Relaxed structures from a DFT study of a Si dangling bond (backed by two Si and one O) near the interface of Al2O3 on Si(001)

They can include metastable forms and reference structures, such as a clean host or a free molecule. Learned potentials proposed many of the starting structures, and made any amorphous part.

A periodic cell (Al54H3O93Si104, charge -1), relaxed in r2SCAN:
254
Lattice="10.8885 0 0 0 10.8885 0 0.0498 0.3116 31.9149" pbc="T T T"
O 4.075 7.103 0.096
Si 2.804 3.077 0.34
Si 0.282 5.337 0.449
Si 8.394 2.573 0.531
Si 5.133 5.919 0.545
Si 6.04 10.425 0.489
Si 7.781 8.776 0.636
Si 10.759 0.466 0.677
Si 3.083 8.274 0.679
Si 6.883 1.35 1.83
Si 1.515 1.685 1.843
Si 9.644 4.152 1.825
Si 1.426 6.974 1.775
Si 6.84 6.987 1.828
Si 4.05 4.318 1.904
Si 9.536 9.722 1.872
Si 4.335 9.699 1.984
Si 5.511 2.867 3.099
Si 8.265 5.595 3.112
Si 0.064 8.323 3.145
Si 2.853 0.218 3.158
Si 8.231 0.149 3.332
Si 0.058 2.852 3.288
Si 2.735 5.658 3.277
Si 5.566 8.281 3.355
Si 6.883 4.229 4.488
Si 9.59 6.966 4.536
Si 1.451 9.711 4.496
Si 4.176 1.556 4.562
Si 1.403 4.263 4.618
Si 4.124 6.969 4.645
Si 9.594 1.519 4.655
Si 6.902 9.657 4.688
Si 0.096 0.138 5.932
Si 2.794 2.891 5.939
Si 8.21 2.906 5.945
Si 5.523 5.573 5.911
Si 2.773 8.366 5.942
Si 5.506 0.177 5.962
Si 0.046 5.625 5.953
Si 8.27 8.293 5.987
Si 1.435 1.513 7.306
Si 6.87 1.537 7.327
Si 4.162 4.24 7.295
Si 9.575 4.258 7.315
Si 6.868 6.933 7.311
Si 1.423 6.99 7.31
Si 4.132 9.701 7.321
Si 9.633 9.68 7.315
Si 2.774 0.155 8.691
Si 8.256 0.158 8.664
Si 0.052 2.873 8.662
Si 5.498 2.896 8.679
Si 2.803 5.61 8.651
Si 8.226 5.6 8.695
Si 0.077 8.337 8.691
Si 5.503 8.318 8.662
Si 4.14 1.523 10.022
Si 1.426 4.245 10.004
Si 4.155 6.953 10.048
Si 9.586 6.992 10.033
Si 6.887 9.679 10.018
Si 9.589 1.517 10.067
Si 6.866 4.239 10.053
Si 1.414 9.687 10.077
Si 5.539 0.185 11.351
Si 2.763 2.862 11.371
Si 8.192 2.863 11.426
Si 0.063 5.621 11.352
Si 5.551 5.62 11.428
Si 2.78 8.304 11.408
Si 8.228 8.329 11.423
Si 0.045 0.149 11.459
Si 4.18 4.184 12.688
Si 9.556 4.297 12.695
Si 4.199 9.697 12.667
Si 1.418 1.53 12.795
Si 6.843 1.49 12.83
Si 1.398 6.94 12.769
Si 6.918 6.973 12.844
Si 9.535 9.69 12.841
Si 10.851 2.944 14.049
Si 2.835 5.524 14.001
Si 5.541 8.427 14.099
Si 2.869 11.005 14.057
Si 5.463 2.866 14.172
Si 8.285 5.573 14.22
Si 10.893 8.283 14.155
Si 8.157 0.15 14.272
Si 4.164 6.973 15.259
Si 1.45 4.195 15.354
Si 1.453 9.68 15.362
Si 9.504 1.659 15.519
Si 6.848 4.193 15.547
Si 4.102 1.484 15.574
Si 9.605 6.951 15.671
Si 6.767 9.692 15.722
Si 0.465 0.605 16.41
Si 2.151 2.294 16.583
Si 5.699 5.901 16.649
Si 2.687 8.141 16.614
Si 0.524 5.812 16.74
Si 7.98 8.104 17.021
Si 5.585 0.439 17.119
Si 7.968 2.716 17.067
O 1.578 7.024 17.14
O 6.86 6.91 17.281
O 6.962 1.383 17.529
H 0.143 0.316 17.836
H 4.913 5.353 17.772
O 3.603 8.71 17.804
O 2.156 2.366 18.245
O 0.432 5.042 18.178
O 8.53 8.752 18.383
O 8.331 3.325 18.495
O 5.176 0.384 18.755
Al 1.593 0.855 19.292
Al 0.985 3.636 19.274
O 1.486 10.03 19.279
Al 7.009 0.866 19.443
Al 3.736 8.244 19.463
O 8.768 0.585 19.616
O 5.433 7.587 19.62
O 0.317 2.038 19.711
O 2.424 4.659 19.665
O 5.335 4.707 19.839
Al 1.129 6.054 19.759
O 7.909 5.568 19.888
Al 8.64 9.592 19.943
O 2.239 7.469 19.997
Al 6.244 6.114 20.078
O 10.679 7.226 20.09
Al 7.688 3.739 20.186
O 6.588 2.297 20.327
O 6.906 10.122 20.309
Al 0.85 8.784 20.363
Al 4.4 0.21 20.452
O 2.854 1.052 20.536
O 0.12 4.727 20.52
Al 3.852 4.417 20.622
Al 9.818 1.547 20.664
Al 9.153 6.549 20.738
O 4.273 9.393 20.699
O 10.165 9.626 20.811
Al 6.014 8.691 20.979
O 8.098 8.059 21.092
O 9.09 3.083 21.209
O 4.105 3.01 21.662
O 6.12 6.593 21.815
O 5.258 0.714 21.92
O 3.414 5.501 22.041
O 10.575 0.891 22.088
Al 2.687 1.975 22.052
Al 5.842 2.496 22.099
O 6.942 4.036 22.073
O 1.361 9.196 22.128
O 1.471 3.266 22.236
Al 10.522 4.354 22.174
O 9.101 5.629 22.28
Al 10.601 9.99 22.539
O 6.208 9.117 22.737
Al 4.674 6.443 22.788
O 7.385 1.647 22.922
Al 8.197 8.396 22.896
Al 6.68 10.912 22.907
Al 8.339 3.104 23.01
Al 2.189 4.668 23.027
Al 7.232 5.542 23.136
O 0.73 5.617 23.068
O 9.988 8.27 23.194
O 8.354 10.177 23.229
O 2.051 0.984 23.34
O 3.978 7.932 23.267
Al 2.424 8.731 23.412
O 10.084 3.114 23.509
Al 0.307 1.668 23.654
O 5.338 2.744 23.987
O 5.492 5.534 24.014
Al 10.892 6.967 23.984
O 7.636 7.127 23.991
Al 4.97 9.181 24.263
O 10.684 10.791 24.282
O 2.982 4.037 24.439
O 7.961 4.322 24.352
O 5.785 10.809 24.511
O 1.463 7.832 24.603
O 3.228 9.819 24.589
Al 4.737 4.19 24.767
Al 9.059 10.471 24.85
Al 2.192 0.412 25.082
Al 5.113 1.412 25.084
O 1.003 1.963 25.409
O 10.236 6.137 25.384
O 3.471 1.526 25.595
Al 8.847 5.073 25.641
O 5.631 8.258 25.649
Al 7.335 7.671 25.68
O 8.491 9.042 25.705
Al 2.286 3.108 25.916
O 8.513 0.625 26.173
Al 1.93 8.355 26.269
O 1.467 10.155 26.428
O 4.49 4.395 26.532
O 1.791 4.89 26.498
O 7.685 6.095 26.484
O 5.858 2.022 26.582
O 3.392 7.371 26.843
O 9.854 4.262 26.89
Al 0.279 5.683 26.964
Al 7.336 1.378 27.202
Al 3.269 5.608 27.175
O 0.706 7.481 27.205
Al 5.103 8.081 27.434
Al 8.194 9.746 27.376
O 2.849 2.798 27.631
Al 4.697 2.859 27.701
O 7.186 8.292 27.659
Al 0.422 10.878 27.709
O 9.926 9.737 27.928
Al 9.665 2.99 28.04
O 7.951 2.654 28.2
Al 7.543 6.607 28.21
O 7.035 10.883 28.226
O 5.614 6.553 28.332
O 10.553 1.497 28.353
O 4.641 9.425 28.378
Al 10.592 8.147 28.508
O 9.322 6.979 28.64
O 4.448 1.354 28.848
O 0.489 5.358 28.804
Al 2.706 1.637 28.939
O 1.801 11.01 28.903
O 5.576 3.785 28.973
O 3.24 5.269 28.998
Al 5.424 10.747 29.126
O 7.923 5.215 29.298
Al 7.244 3.633 29.541
Al 4.967 5.386 29.47
Al 9.726 5.467 29.644
O 9.915 3.543 29.715
Al 1.751 4.54 29.721
O 0.608 8.614 29.849
O 1.586 2.727 29.86
Al 10.831 2.043 30.155
Al 1.452 9.978 30.329
O 5.749 10.86 30.838
O 0.422 0.423 31.026
O 5.587 5.564 31.054
O 7.541 3.153 31.156
O 10.209 6.083 31.201
H 8.243 8.713 31.165
O 2.67 9.621 31.454
O 1.58 4.725 31.573
O 9.79 1.961 31.864

A periodic cell (Al54H3O93Si104, net moment 1 μB), relaxed in r2SCAN:
254
Lattice="10.8885 0 0 0 10.8885 0 0.0498 0.3116 31.9149" pbc="T T T"
O 4.071 7.115 0.07
Si 8.388 2.574 0.513
Si 0.23 5.385 0.473
Si 5.15 5.953 0.509
Si 6.037 10.429 0.475
Si 10.705 0.431 0.646
Si 2.561 3.225 0.557
Si 7.768 8.771 0.61
Si 3.085 8.289 0.662
Si 6.886 1.346 1.816
Si 9.619 4.154 1.823
Si 1.424 6.995 1.766
Si 6.839 6.993 1.822
Si 1.428 1.606 1.879
Si 4.111 4.347 1.89
Si 9.514 9.699 1.864
Si 4.338 9.699 1.975
Si 5.516 2.846 3.098
Si 8.25 5.597 3.114
Si 0.056 8.323 3.145
Si 2.86 0.203 3.167
Si 8.223 0.143 3.323
Si 0.027 2.868 3.301
Si 2.717 5.652 3.257
Si 5.562 8.282 3.349
Si 6.873 4.229 4.488
Si 9.583 6.964 4.534
Si 1.439 9.707 4.499
Si 4.169 1.556 4.564
Si 1.402 4.258 4.616
Si 4.123 6.96 4.629
Si 9.579 1.507 4.656
Si 6.898 9.654 4.685
Si 0.09 0.137 5.935
Si 2.79 2.889 5.942
Si 8.201 2.902 5.942
Si 0.041 5.624 5.949
Si 5.514 5.57 5.91
Si 2.765 8.354 5.932
Si 5.503 0.173 5.959
Si 8.266 8.292 5.986
Si 1.43 1.51 7.306
Si 6.864 1.533 7.326
Si 4.156 4.239 7.297
Si 9.571 4.254 7.31
Si 6.864 6.931 7.307
Si 1.418 6.986 7.308
Si 4.128 9.693 7.312
Si 9.627 9.677 7.315
Si 2.771 0.149 8.684
Si 8.252 0.156 8.663
Si 0.047 2.871 8.66
Si 5.495 2.894 8.677
Si 2.798 5.609 8.65
Si 8.223 5.597 8.69
Si 0.074 8.335 8.689
Si 5.5 8.315 8.659
Si 4.137 1.518 10.016
Si 1.421 4.243 10.002
Si 6.864 4.237 10.05
Si 4.153 6.951 10.046
Si 9.583 6.989 10.029
Si 6.883 9.677 10.016
Si 9.586 1.515 10.065
Si 1.412 9.685 10.074
Si 5.537 0.184 11.348
Si 2.76 2.859 11.366
Si 8.191 2.862 11.424
Si 0.06 5.62 11.35
Si 5.55 5.619 11.425
Si 2.778 8.303 11.405
Si 8.227 8.327 11.42
Si 0.043 0.148 11.456
Si 4.179 4.182 12.683
Si 9.554 4.297 12.693
Si 4.198 9.695 12.664
Si 1.417 1.529 12.792
Si 6.842 1.489 12.827
Si 1.396 6.939 12.767
Si 6.917 6.973 12.841
Si 9.534 9.689 12.838
Si 10.852 2.944 14.046
Si 2.835 5.523 13.997
Si 5.541 8.427 14.095
Si 2.869 11.005 14.053
Si 5.463 2.866 14.168
Si 8.285 5.574 14.218
Si 10.893 8.283 14.154
Si 8.158 0.15 14.268
Si 4.165 6.973 15.254
Si 1.451 4.195 15.351
Si 1.453 9.681 15.359
Si 9.505 1.66 15.514
Si 6.847 4.195 15.542
Si 4.104 1.484 15.568
Si 9.606 6.951 15.67
Si 6.769 9.692 15.718
Si 0.466 0.606 16.407
Si 2.155 2.293 16.578
Si 5.699 5.903 16.647
Si 2.689 8.143 16.611
Si 0.527 5.814 16.74
Si 7.98 8.105 17.02
Si 5.59 0.441 17.114
Si 7.97 2.72 17.061
O 1.581 7.027 17.136
O 6.86 6.91 17.279
O 6.967 1.386 17.521
H 0.142 0.314 17.832
H 4.91 5.355 17.767
O 3.611 8.711 17.796
O 2.169 2.368 18.238
O 0.44 5.045 18.178
O 8.531 8.757 18.38
O 8.33 3.331 18.488
O 5.185 0.386 18.75
Al 1.604 0.86 19.288
Al 1.002 3.639 19.267
O 1.498 10.035 19.271
Al 7.019 0.874 19.436
Al 3.745 8.252 19.458
O 8.778 0.593 19.609
O 5.443 7.596 19.617
O 0.328 2.044 19.701
O 2.442 4.662 19.656
O 5.357 4.711 19.835
Al 1.143 6.057 19.758
O 7.921 5.577 19.884
Al 8.65 9.603 19.938
O 2.25 7.474 19.993
Al 6.257 6.125 20.071
O 10.691 7.228 20.088
Al 7.69 3.748 20.178
O 6.595 2.302 20.326
O 6.915 10.136 20.312
Al 4.412 0.215 20.447
Al 0.861 8.789 20.355
O 2.866 1.058 20.53
O 0.148 4.725 20.525
Al 3.869 4.424 20.613
Al 9.828 1.558 20.655
Al 9.16 6.563 20.731
O 4.282 9.399 20.697
O 10.176 9.632 20.806
Al 6.022 8.702 20.975
O 8.106 8.07 21.087
O 9.096 3.094 21.204
O 4.116 3.02 21.659
O 6.13 6.599 21.811
O 5.26 0.722 21.922
Al 2.71 1.973 22.048
O 3.422 5.504 22.037
O 10.596 0.903 22.076
Al 5.85 2.503 22.092
O 6.948 4.044 22.073
O 1.376 9.206 22.12
Al 10.52 4.365 22.17
O 1.477 3.245 22.264
O 9.11 5.643 22.275
Al 10.622 10.004 22.529
O 6.217 9.126 22.736
Al 4.682 6.451 22.781
O 7.389 1.657 22.925
Al 8.211 8.41 22.886
Al 6.687 10.921 22.902
Al 8.344 3.112 23.005
Al 2.196 4.668 23.02
O 0.739 5.619 23.065
Al 7.241 5.554 23.127
O 10.002 8.286 23.189
O 8.361 10.188 23.231
O 2.083 0.98 23.341
O 3.991 7.941 23.265
Al 2.437 8.742 23.404
O 10.087 3.124 23.507
Al 0.335 1.694 23.629
O 5.34 2.753 23.988
O 5.5 5.55 24.015
Al 10.905 6.977 23.968
O 7.652 7.14 23.982
O 7.968 4.335 24.35
Al 4.984 9.188 24.258
O 10.703 10.807 24.273
O 2.989 4.055 24.442
O 5.792 10.818 24.511
O 1.475 7.838 24.594
O 3.237 9.813 24.609
Al 4.746 4.203 24.758
Al 9.082 10.48 24.841
Al 2.207 0.425 25.078
Al 5.123 1.422 25.082
O 1.018 1.978 25.4
O 10.25 6.155 25.376
O 3.485 1.538 25.623
Al 8.861 5.089 25.628
O 5.654 8.273 25.649
Al 7.356 7.686 25.664
O 8.518 9.052 25.708
Al 2.292 3.126 25.908
O 8.542 0.624 26.188
Al 1.954 8.376 26.247
O 1.478 10.172 26.421
O 4.492 4.398 26.534
O 1.8 4.908 26.501
O 7.703 6.114 26.476
O 5.876 2.035 26.582
O 3.411 7.384 26.839
O 9.867 4.292 26.897
Al 0.291 5.713 26.946
Al 7.356 1.39 27.195
Al 3.28 5.626 27.162
O 0.731 7.504 27.201
Al 5.123 8.097 27.422
Al 8.213 9.764 27.369
O 2.829 2.822 27.648
Al 4.696 2.868 27.682
O 7.206 8.313 27.67
Al 0.433 10.895 27.683
O 9.945 9.76 27.944
Al 9.697 3.009 28.034
O 7.988 2.656 28.203
Al 7.567 6.625 28.195
O 7.048 10.901 28.227
O 10.622 1.537 28.347
O 5.636 6.565 28.316
O 4.651 9.433 28.378
Al 10.613 8.164 28.5
O 9.348 6.985 28.624
O 4.453 1.365 28.839
O 0.514 5.373 28.803
Al 2.717 1.619 28.91
O 1.804 11.004 28.899
O 5.582 3.786 28.966
O 3.258 5.274 29.006
Al 5.439 10.757 29.11
O 7.943 5.221 29.284
Al 4.993 5.399 29.439
Al 7.254 3.641 29.519
Al 9.743 5.48 29.623
O 9.977 3.554 29.717
Al 1.767 4.536 29.685
O 0.612 8.593 29.87
O 1.688 2.719 29.96
Al 10.878 2.05 30.148
Al 1.453 9.968 30.315
O 5.736 10.883 30.831
O 0.418 0.419 31.012
O 5.586 5.56 31.037
O 7.545 3.167 31.137
H 8.234 8.704 31.142
O 10.203 6.098 31.188
O 2.671 9.647 31.452
O 1.571 4.72 31.612
O 9.78 1.957 31.85

A periodic cell (Al54H3O93Si104, net moment 1 μB), relaxed in r2SCAN:
254
Lattice="10.8885 0 0 0 10.8885 0 0.0498 0.3116 31.9149" pbc="T T T"
O 1.374 4.25 0.069
O 4.016 7.084 0.106
Si 0.179 5.324 0.544
Si 5.104 5.923 0.521
Si 5.991 10.425 0.492
Si 8.359 2.58 0.55
Si 7.718 8.754 0.639
Si 10.679 0.436 0.686
Si 2.494 3.168 0.668
Si 3.031 8.249 0.716
Si 6.855 1.331 1.836
Si 1.363 6.967 1.809
Si 6.784 6.973 1.848
Si 9.53 4.17 1.888
Si 4.093 4.307 1.92
Si 9.476 9.689 1.879
Si 1.403 1.542 1.969
Si 4.298 9.676 2.001
Si 5.494 2.829 3.135
Si 2.826 0.152 3.233
Si 8.176 5.59 3.175
Si 0.017 8.315 3.178
Si 8.191 0.131 3.346
Si 10.868 2.857 3.327
Si 2.697 5.635 3.277
Si 5.524 8.268 3.378
Si 6.825 4.211 4.542
Si 4.14 1.535 4.594
Si 1.371 4.243 4.634
Si 9.542 6.956 4.565
Si 1.399 9.675 4.553
Si 9.541 1.498 4.686
Si 4.084 6.944 4.659
Si 6.867 9.64 4.71
Si 5.47 5.558 5.949
Si 0.054 0.127 5.966
Si 5.475 0.158 5.989
Si 2.756 2.873 5.964
Si 8.168 2.888 5.98
Si 0.011 5.61 5.968
Si 2.731 8.328 5.974
Si 8.232 8.282 6.018
Si 1.4 1.498 7.332
Si 4.116 4.224 7.327
Si 9.544 4.242 7.335
Si 6.831 6.918 7.335
Si 1.383 6.963 7.341
Si 4.098 9.678 7.338
Si 9.594 9.667 7.345
Si 6.832 1.518 7.359
Si 2.743 0.137 8.708
Si 8.222 0.145 8.693
Si 0.02 2.861 8.685
Si 5.463 2.883 8.703
Si 2.763 5.591 8.683
Si 8.196 5.587 8.713
Si 0.044 8.324 8.714
Si 5.47 8.304 8.686
Si 4.108 1.507 10.04
Si 1.389 4.229 10.032
Si 6.854 9.665 10.04
Si 9.561 1.504 10.089
Si 6.838 4.225 10.071
Si 4.124 6.938 10.069
Si 9.555 6.979 10.054
Si 1.385 9.673 10.097
Si 5.511 0.175 11.369
Si 2.733 2.847 11.388
Si 8.168 2.854 11.445
Si 0.033 5.612 11.375
Si 5.526 5.609 11.445
Si 2.752 8.291 11.425
Si 8.201 8.319 11.441
Si 0.02 0.137 11.479
Si 4.152 4.174 12.697
Si 9.53 4.288 12.716
Si 4.174 9.684 12.68
Si 1.395 1.518 12.814
Si 6.822 1.479 12.843
Si 1.371 6.931 12.789
Si 6.894 6.964 12.86
Si 9.511 9.679 12.858
Si 2.814 5.518 14.014
Si 10.836 2.94 14.066
Si 5.521 8.421 14.11
Si 2.846 10.989 14.068
Si 5.44 2.859 14.172
Si 8.264 5.57 14.237
Si 10.868 8.274 14.177
Si 8.143 0.145 14.286
Si 4.141 6.972 15.267
Si 1.435 4.191 15.374
Si 1.426 9.675 15.38
Si 9.491 1.658 15.531
Si 6.816 4.194 15.545
Si 4.093 1.469 15.567
Si 9.59 6.939 15.697
Si 6.758 9.68 15.73
Si 0.452 0.607 16.429
Si 2.155 2.284 16.581
Si 2.667 8.14 16.625
Si 5.676 5.903 16.655
Si 0.514 5.806 16.769
Si 7.964 8.097 17.042
Si 5.585 0.431 17.108
Si 7.947 2.731 17.051
O 1.568 7.019 17.177
O 6.843 6.898 17.305
O 6.96 1.384 17.521
H 4.875 5.362 17.771
O 3.599 8.723 17.798
H 0.139 0.319 17.858
O 2.206 2.359 18.244
O 0.432 5.038 18.215
O 8.513 8.753 18.408
O 8.282 3.356 18.48
O 5.188 0.378 18.746
Al 1.622 0.86 19.294
Al 1.076 3.634 19.255
O 1.517 10.035 19.282
Al 7.026 0.893 19.419
Al 3.747 8.278 19.458
O 8.788 0.619 19.609
O 2.52 4.681 19.587
O 5.45 7.633 19.595
O 0.35 2.061 19.685
O 5.444 4.707 19.829
Al 1.179 6.058 19.753
O 7.939 5.629 19.863
Al 8.655 9.644 19.941
Al 6.276 6.174 20.026
O 2.265 7.483 20.008
O 10.708 7.216 20.095
Al 7.633 3.791 20.151
O 6.589 2.303 20.326
O 6.914 10.173 20.329
Al 4.442 0.21 20.434
Al 0.874 8.79 20.359
O 2.898 1.056 20.523
Al 9.839 1.612 20.634
Al 3.925 4.438 20.572
O 0.304 4.688 20.587
Al 9.139 6.644 20.708
O 4.293 9.402 20.717
O 10.187 9.64 20.807
Al 6.037 8.714 20.985
O 8.099 8.12 21.095
O 9.08 3.146 21.166
O 4.149 3.046 21.63
O 6.12 6.64 21.781
O 5.237 0.74 21.938
O 10.632 0.943 22.046
O 3.425 5.508 22
Al 2.83 1.919 22.07
Al 5.863 2.51 22.073
O 6.942 4.07 22.06
O 1.398 9.225 22.114
Al 10.455 4.448 22.152
O 9.101 5.702 22.237
O 1.541 3.126 22.383
Al 10.662 10.047 22.519
Al 4.669 6.479 22.752
O 6.236 9.149 22.751
O 7.382 1.68 22.914
Al 8.229 8.458 22.896
Al 6.686 10.941 22.918
Al 8.342 3.13 22.976
Al 2.192 4.658 22.976
O 0.738 5.618 23.064
Al 7.242 5.588 23.103
O 10.018 8.316 23.183
O 2.2 0.905 23.346
O 4 7.975 23.27
O 8.373 10.231 23.257
Al 2.447 8.786 23.415
Al 0.445 1.818 23.518
O 10.087 3.18 23.451
O 5.308 2.742 23.971
O 5.505 5.582 23.986
Al 0.037 7.005 23.956
O 7.675 7.16 23.961
O 10.772 10.835 24.248
O 7.971 4.36 24.314
Al 5.003 9.189 24.284
O 3.01 4.142 24.427
O 5.757 10.84 24.513
O 1.484 7.859 24.58
Al 4.769 4.218 24.709
O 3.225 9.771 24.734
Al 9.158 10.499 24.843
Al 2.175 0.464 25.102
Al 5.1 1.437 25.099
O 1.062 2.073 25.304
O 10.271 6.173 25.366
Al 8.893 5.072 25.599
Al 7.424 7.691 25.65
O 5.735 8.299 25.649
O 3.473 1.596 25.719
O 8.577 9.06 25.704
Al 2.331 3.184 25.862
O 8.584 0.625 26.194
Al 2.027 8.46 26.201
O 7.738 6.107 26.445
O 1.462 10.242 26.445
O 4.502 4.353 26.488
O 1.863 4.934 26.546
O 5.906 2.038 26.568
O 9.893 4.24 26.825
O 3.493 7.451 26.757
Al 0.299 5.764 26.926
Al 3.403 5.718 27.062
Al 7.383 1.389 27.185
O 0.827 7.54 27.188
Al 5.205 8.122 27.415
Al 8.251 9.769 27.367
Al 4.743 2.876 27.676
O 7.277 8.302 27.684
O 2.738 2.911 27.753
Al 0.435 10.883 27.752
Al 9.703 2.997 28.012
O 9.961 9.745 27.963
O 7.992 2.66 28.191
Al 7.637 6.6 28.169
O 7.073 10.902 28.219
O 5.678 6.556 28.256
O 10.66 1.547 28.351
O 4.699 9.44 28.37
O 9.466 6.894 28.516
Al 10.663 8.15 28.483
O 0.544 5.242 28.697
O 4.454 1.367 28.771
O 3.337 5.301 28.848
Al 1.934 4.21 28.898
O 1.821 10.956 28.947
Al 2.728 1.555 28.966
O 5.617 3.792 28.952
Al 5.472 10.764 29.116
O 7.982 5.235 29.29
Al 5.024 5.418 29.41
Al 7.296 3.652 29.532
Al 9.831 5.427 29.622
O 9.94 3.533 29.701
O 1.7 2.711 29.946
O 0.576 8.593 29.894
Al 10.882 2.095 30.203
Al 1.412 9.954 30.384
O 5.703 10.917 30.837
O 0.4 0.44 31.039
O 5.561 5.588 31.021
O 7.538 3.168 31.152
O 10.256 6.053 31.177
H 8.185 8.684 31.169
O 2.631 9.623 31.507
O 9.784 1.993 31.891
